Relaxed structures from a DFT study of BuNH2 adsorbed on bare Mo(110)

They can include metastable forms and reference structures, such as a clean host or a free molecule. Learned potentials proposed many of the starting structures, and made any amorphous part.

A slab (C4H11Mo64N), relaxed in r2SCAN+rVV10 with the first 32 atoms held:
80
Lattice="10.8912 0 0 -3.6304 10.2683 0 0 0 28" pbc="T T F"
Mo 0.908 1.284 5
Mo 3.63 1.284 5
Mo 6.353 1.284 5
Mo 9.076 1.284 5
Mo 0 3.851 5
Mo 2.723 3.851 5
Mo 5.446 3.851 5
Mo 8.168 3.851 5
Mo -0.908 6.418 5
Mo 1.815 6.418 5
Mo 4.538 6.418 5
Mo 7.261 6.418 5
Mo -1.815 8.985 5
Mo 0.908 8.985 5
Mo 3.63 8.985 5
Mo 6.353 8.985 5
Mo 0 0 7.223
Mo 2.723 0 7.223
Mo 5.446 0 7.223
Mo 8.168 0 7.223
Mo -0.908 2.567 7.223
Mo 1.815 2.567 7.223
Mo 4.538 2.567 7.223
Mo 7.261 2.567 7.223
Mo -1.815 5.134 7.223
Mo 0.908 5.134 7.223
Mo 3.63 5.134 7.223
Mo 6.353 5.134 7.223
Mo -2.723 7.701 7.223
Mo 0 7.701 7.223
Mo 2.723 7.701 7.223
Mo 5.446 7.701 7.223
Mo 0.903 1.283 9.449
Mo 3.628 1.283 9.447
Mo 5.444 3.852 9.448
Mo 4.539 6.42 9.449
Mo 3.63 8.986 9.449
Mo 6.336 1.294 9.462
Mo 9.077 1.282 9.451
Mo 2.738 3.839 9.457
Mo 8.17 3.848 9.458
Mo 0 3.852 9.453
Mo -0.907 6.419 9.46
Mo 1.815 6.417 9.452
Mo 7.26 6.415 9.456
Mo -1.815 8.987 9.456
Mo 0.908 8.982 9.455
Mo 6.354 8.984 9.452
Mo 10.887 0.002 11.593
Mo -0.904 2.568 11.591
Mo 1.811 2.56 11.572
Mo 7.274 2.577 11.568
Mo -1.811 5.135 11.597
Mo 0.908 5.133 11.592
Mo 3.636 5.144 11.569
Mo 6.359 5.152 11.58
Mo -0.003 7.693 11.589
Mo 2.727 7.693 11.583
Mo 5.445 7.702 11.59
Mo 8.168 7.699 11.593
Mo -0.928 10.258 11.574
Mo 1.807 10.261 11.576
Mo 4.553 10.264 11.578
Mo 4.533 2.573 11.72
H 5.383 0.042 13.879
N 4.644 2.573 14.026
H 6.702 2.233 14.238
H 4.606 3.572 14.214
H 3.766 2.184 14.363
H 2.801 8.1 14.576
H 4.087 10.266 14.653
C 5.777 1.97 14.769
C 5.643 0.468 14.871
C 3.278 10.057 15.367
H 4.787 0.207 15.507
C 3.107 8.555 15.525
H 5.844 2.404 15.773
H 4.04 8.079 15.829
H 7.217 0.238 16.318
H 2.341 8.318 16.266

A slab (C4H11Mo64N), relaxed in r2SCAN+rVV10 with the first 32 atoms held:
80
Lattice="10.8912 0 0 -3.6304 10.2683 0 0 0 28" pbc="T T F"
Mo 0.908 1.284 5
Mo 3.63 1.284 5
Mo 6.353 1.284 5
Mo 9.076 1.284 5
Mo 0 3.851 5
Mo 2.723 3.851 5
Mo 5.446 3.851 5
Mo 8.168 3.851 5
Mo -0.908 6.418 5
Mo 1.815 6.418 5
Mo 4.538 6.418 5
Mo 7.261 6.418 5
Mo -1.815 8.985 5
Mo 0.908 8.985 5
Mo 3.63 8.985 5
Mo 6.353 8.985 5
Mo 0 0 7.223
Mo 2.723 0 7.223
Mo 5.446 0 7.223
Mo 8.168 0 7.223
Mo -0.908 2.567 7.223
Mo 1.815 2.567 7.223
Mo 4.538 2.567 7.223
Mo 7.261 2.567 7.223
Mo -1.815 5.134 7.223
Mo 0.908 5.134 7.223
Mo 3.63 5.134 7.223
Mo 6.353 5.134 7.223
Mo -2.723 7.701 7.223
Mo 0 7.701 7.223
Mo 2.723 7.701 7.223
Mo 5.446 7.701 7.223
Mo 6.355 1.283 9.449
Mo 2.72 3.849 9.447
Mo 8.167 3.85 9.45
Mo -0.908 6.418 9.45
Mo 4.538 6.417 9.448
Mo 3.628 8.989 9.449
Mo 0.909 1.284 9.456
Mo 3.633 1.283 9.457
Mo 9.077 1.282 9.453
Mo -0.002 3.848 9.45
Mo 5.429 3.863 9.464
Mo 1.832 6.406 9.459
Mo 7.263 6.417 9.454
Mo -1.817 8.982 9.459
Mo 0.905 8.984 9.451
Mo 6.35 8.983 9.456
Mo 0.001 0.003 11.595
Mo 8.165 0.005 11.592
Mo 4.532 2.546 11.564
Mo 1.805 2.554 11.584
Mo 7.264 2.557 11.581
Mo 9.982 2.566 11.59
Mo -1.806 5.135 11.585
Mo 0.897 5.127 11.566
Mo 6.361 5.136 11.582
Mo -2.715 7.706 11.587
Mo 0.004 7.7 11.592
Mo 2.724 7.712 11.567
Mo 5.452 7.726 11.569
Mo -0.908 10.264 11.596
Mo 1.815 10.266 11.591
Mo 3.628 5.141 11.72
H 6.265 5.156 13.873
N 3.61 5.139 14.027
H 2.647 5.422 14.197
H 3.667 4.167 14.324
H 4.545 6.97 14.395
H 8.677 5.463 14.599
C 4.525 5.972 14.847
C 5.917 5.389 14.902
H 6.959 7.255 14.95
H 5.907 4.419 15.414
C 6.93 6.328 15.537
C 8.321 5.717 15.604
H 4.129 6.072 15.864
H -1.85 6.41 16.041
H 8.324 4.798 16.195
H 6.589 6.606 16.541

A slab (C4H11Mo64N), relaxed in r2SCAN+rVV10 with the first 32 atoms held:
80
Lattice="10.8912 0 0 -3.6304 10.2683 0 0 0 28" pbc="T T F"
Mo 0.908 1.284 5
Mo 3.63 1.284 5
Mo 6.353 1.284 5
Mo 9.076 1.284 5
Mo 0 3.851 5
Mo 2.723 3.851 5
Mo 5.446 3.851 5
Mo 8.168 3.851 5
Mo -0.908 6.418 5
Mo 1.815 6.418 5
Mo 4.538 6.418 5
Mo 7.261 6.418 5
Mo -1.815 8.985 5
Mo 0.908 8.985 5
Mo 3.63 8.985 5
Mo 6.353 8.985 5
Mo 0 0 7.223
Mo 2.723 0 7.223
Mo 5.446 0 7.223
Mo 8.168 0 7.223
Mo -0.908 2.567 7.223
Mo 1.815 2.567 7.223
Mo 4.538 2.567 7.223
Mo 7.261 2.567 7.223
Mo -1.815 5.134 7.223
Mo 0.908 5.134 7.223
Mo 3.63 5.134 7.223
Mo 6.353 5.134 7.223
Mo -2.723 7.701 7.223
Mo 0 7.701 7.223
Mo 2.723 7.701 7.223
Mo 5.446 7.701 7.223
Mo 6.354 1.284 9.449
Mo 8.168 3.849 9.446
Mo -0.005 3.851 9.449
Mo 2.722 3.85 9.45
Mo -0.909 6.42 9.449
Mo 4.537 6.421 9.448
Mo 0.908 8.983 9.45
Mo 0.91 1.286 9.457
Mo 3.632 1.281 9.454
Mo 9.076 1.283 9.455
Mo 5.43 3.861 9.461
Mo 1.83 6.407 9.46
Mo 7.263 6.418 9.455
Mo -1.813 8.985 9.457
Mo 3.63 8.986 9.453
Mo 6.354 8.985 9.459
Mo 8.165 0.001 11.591
Mo 1.806 2.56 11.581
Mo 4.55 2.551 11.568
Mo 7.265 2.566 11.589
Mo 9.969 2.57 11.582
Mo -1.815 5.135 11.59
Mo 0.893 5.136 11.565
Mo 6.37 5.143 11.561
Mo -2.72 7.702 11.594
Mo 0.001 7.7 11.592
Mo 2.729 7.706 11.576
Mo 5.453 7.71 11.587
Mo -0.904 10.258 11.587
Mo 1.817 10.263 11.588
Mo 7.26 10.263 11.593
Mo 3.612 5.124 11.715
H 1.849 3.082 13.916
N 3.723 4.991 14.014
H 4.393 3.007 14.181
H 4.575 5.511 14.212
H 2.96 5.569 14.36
H 0.443 1.111 14.724
C 3.741 3.696 14.74
H 2.957 1.053 14.819
C 2.359 3.105 14.901
C 2.379 1.702 15.489
H 1.737 3.769 15.514
C 0.98 1.136 15.678
H 4.2 3.829 15.727
H 1.011 0.118 16.067
H 0.396 1.748 16.37
H 2.914 1.715 16.445

A slab (C4H11Mo64N), relaxed in r2SCAN+rVV10 with the first 32 atoms held:
80
Lattice="10.8912 0 0 -3.6304 10.2683 0 0 0 28" pbc="T T F"
Mo 0.908 1.284 5
Mo 3.63 1.284 5
Mo 6.353 1.284 5
Mo 9.076 1.284 5
Mo 0 3.851 5
Mo 2.723 3.851 5
Mo 5.446 3.851 5
Mo 8.168 3.851 5
Mo -0.908 6.418 5
Mo 1.815 6.418 5
Mo 4.538 6.418 5
Mo 7.261 6.418 5
Mo -1.815 8.985 5
Mo 0.908 8.985 5
Mo 3.63 8.985 5
Mo 6.353 8.985 5
Mo 0 0 7.223
Mo 2.723 0 7.223
Mo 5.446 0 7.223
Mo 8.168 0 7.223
Mo -0.908 2.567 7.223
Mo 1.815 2.567 7.223
Mo 4.538 2.567 7.223
Mo 7.261 2.567 7.223
Mo -1.815 5.134 7.223
Mo 0.908 5.134 7.223
Mo 3.63 5.134 7.223
Mo 6.353 5.134 7.223
Mo -2.723 7.701 7.223
Mo 0 7.701 7.223
Mo 2.723 7.701 7.223
Mo 5.446 7.701 7.223
Mo 3.629 1.28 9.449
Mo 2.724 3.849 9.447
Mo 4.54 6.418 9.447
Mo 7.265 6.418 9.45
Mo 0.907 8.983 9.449
Mo 0.908 1.286 9.456
Mo 6.353 1.283 9.452
Mo 9.075 1.282 9.46
Mo 8.168 3.849 9.453
Mo -0.002 3.853 9.458
Mo 5.431 3.861 9.457
Mo -0.909 6.419 9.45
Mo 1.832 6.407 9.462
Mo -1.817 8.986 9.452
Mo 3.63 8.987 9.455
Mo 6.353 8.982 9.456
Mo 0 0.001 11.593
Mo 5.442 0.007 11.583
Mo 8.171 0.008 11.59
Mo 1.809 2.549 11.579
Mo 4.533 2.556 11.568
Mo 7.26 2.568 11.592
Mo 9.979 2.566 11.596
Mo 0.894 5.124 11.567
Mo 6.357 5.141 11.572
Mo 9.072 5.133 11.591
Mo -2.72 7.698 11.593
Mo -0.015 7.705 11.578
Mo 2.73 7.708 11.576
Mo 5.465 7.711 11.575
Mo -0.907 10.267 11.59
Mo 3.636 5.128 11.719
H 2.742 7.644 13.89
N 3.523 5.127 14.024
H 3.586 4.13 14.215
H 1.456 5.425 14.219
H 4.389 5.54 14.363
H 0.397 7.643 14.624
H 1.642 9.833 14.599
C 2.371 5.703 14.76
C 2.476 7.207 14.876
C 1.189 7.857 15.356
H 3.316 7.478 15.527
C 1.331 9.359 15.537
H 2.302 5.259 15.76
H 0.386 9.816 15.836
H 0.87 7.389 16.295
H 2.084 9.599 16.292

A slab (C4H11Mo64N), relaxed in rev-vdW-DF2 with the first 32 atoms held:
80
Lattice="10.9054 0 0 -3.6351 10.2817 0 0 0 28.0364" pbc="T T F"
Mo 0.909 1.286 5.007
Mo 3.635 1.286 5.007
Mo 6.361 1.286 5.007
Mo 9.088 1.286 5.007
Mo 0 3.856 5.007
Mo 2.727 3.856 5.007
Mo 5.453 3.856 5.007
Mo 8.179 3.856 5.007
Mo -0.909 6.426 5.007
Mo 1.817 6.426 5.007
Mo 4.544 6.426 5.007
Mo 7.27 6.426 5.007
Mo -1.817 8.997 5.007
Mo 0.909 8.997 5.007
Mo 3.635 8.997 5.007
Mo 6.361 8.997 5.007
Mo 0 0 7.232
Mo 2.727 0 7.232
Mo 5.453 0 7.232
Mo 8.179 0 7.232
Mo -0.909 2.57 7.232
Mo 1.817 2.57 7.232
Mo 4.544 2.57 7.232
Mo 7.27 2.57 7.232
Mo -1.817 5.141 7.232
Mo 0.909 5.141 7.232
Mo 3.635 5.141 7.232
Mo 6.361 5.141 7.232
Mo -2.727 7.711 7.232
Mo 0 7.711 7.232
Mo 2.727 7.711 7.232
Mo 5.453 7.711 7.232
Mo 0.904 1.284 9.461
Mo 3.633 1.286 9.458
Mo 6.344 1.296 9.472
Mo 9.089 1.284 9.461
Mo 2.742 3.844 9.468
Mo 0.001 3.857 9.463
Mo 5.452 3.856 9.459
Mo 8.182 3.855 9.467
Mo -0.908 6.428 9.469
Mo 1.817 6.425 9.462
Mo 4.546 6.43 9.46
Mo 7.269 6.423 9.466
Mo -1.817 8.999 9.466
Mo 0.909 8.993 9.465
Mo 3.635 8.998 9.459
Mo 6.364 8.995 9.463
Mo 10.902 0.003 11.606
Mo -0.905 2.571 11.604
Mo 1.814 2.563 11.585
Mo 7.283 2.581 11.58
Mo -1.813 5.141 11.608
Mo 0.909 5.141 11.604
Mo 3.641 5.152 11.582
Mo 6.368 5.158 11.595
Mo -2.727 7.71 11.606
Mo -0.001 7.705 11.603
Mo 2.729 7.705 11.596
Mo 5.452 7.713 11.603
Mo -0.927 10.271 11.591
Mo 1.809 10.275 11.588
Mo 4.558 10.279 11.59
Mo 4.541 2.575 11.731
H 5.446 0.07 13.925
N 4.64 2.596 14.042
H 6.715 2.301 14.249
H 4.576 3.605 14.221
H 3.761 2.185 14.38
H 7.785 0.084 14.715
H 2.929 8.158 14.667
C 5.791 2.024 14.794
C 5.689 0.516 14.922
C 3.337 10.152 15.435
H 4.83 0.245 15.563
C 3.198 8.644 15.62
H 5.854 2.482 15.797
H 4.139 8.194 15.966
H 7.27 0.346 16.387
H 2.411 8.401 16.351

A slab (C4H11Mo64N), relaxed in vdW-DF2 with the first 32 atoms held:
80
Lattice="11.1831 0 0 -3.7277 10.5435 0 0 0 28.7504" pbc="T T F"
Mo 0.932 1.318 5.134
Mo 3.727 1.318 5.134
Mo 6.523 1.318 5.134
Mo 9.319 1.318 5.134
Mo 0 3.954 5.134
Mo 2.796 3.954 5.134
Mo 5.592 3.954 5.134
Mo 8.387 3.954 5.134
Mo -0.932 6.59 5.134
Mo 1.864 6.59 5.134
Mo 4.66 6.59 5.134
Mo 7.456 6.59 5.134
Mo -1.864 9.226 5.134
Mo 0.932 9.226 5.134
Mo 3.727 9.226 5.134
Mo 6.523 9.226 5.134
Mo 0 0 7.417
Mo 2.796 0 7.417
Mo 5.592 0 7.417
Mo 8.387 0 7.417
Mo -0.932 2.636 7.417
Mo 1.864 2.636 7.417
Mo 4.66 2.636 7.417
Mo 7.456 2.636 7.417
Mo -1.864 5.272 7.417
Mo 0.932 5.272 7.417
Mo 3.727 5.272 7.417
Mo 6.523 5.272 7.417
Mo -2.796 7.907 7.417
Mo 0 7.907 7.417
Mo 2.796 7.907 7.417
Mo 5.592 7.907 7.417
Mo 0.926 1.317 9.706
Mo 3.727 1.32 9.704
Mo 6.503 1.33 9.718
Mo 9.32 1.316 9.705
Mo 2.814 3.939 9.716
Mo 0 3.956 9.707
Mo 5.59 3.953 9.706
Mo 8.39 3.953 9.711
Mo -0.931 6.591 9.712
Mo 1.863 6.588 9.705
Mo 4.661 6.594 9.706
Mo 7.454 6.586 9.71
Mo -1.863 9.229 9.71
Mo 0.933 9.222 9.709
Mo 3.729 9.226 9.704
Mo 6.525 9.225 9.708
Mo 11.177 0.001 11.902
Mo -0.931 2.636 11.902
Mo 1.855 2.627 11.877
Mo 7.467 2.648 11.877
Mo -1.859 5.271 11.903
Mo 0.931 5.272 11.9
Mo 3.732 5.287 11.875
Mo 6.531 5.289 11.893
Mo -0.001 7.899 11.898
Mo 2.798 7.902 11.895
Mo 5.59 7.91 11.902
Mo 8.386 7.906 11.903
Mo -0.952 10.531 11.886
Mo 1.855 10.533 11.879
Mo 4.669 10.541 11.89
Mo 4.663 2.634 12.047
H 5.415 0.126 14.446
N 4.66 2.718 14.46
H 4.672 3.726 14.618
H 3.739 2.399 14.764
H 6.688 2.294 14.871
C 5.719 2.075 15.329
H 2.613 8.417 15.326
C 5.511 0.564 15.453
H 7.597 0.036 15.644
H 4.557 0.361 15.958
C 2.935 10.397 16.189
H 5.705 2.537 16.323
C 2.701 8.879 16.314
H 3.528 8.395 16.837
H 1.78 8.667 16.864
H 6.788 0.293 17.185
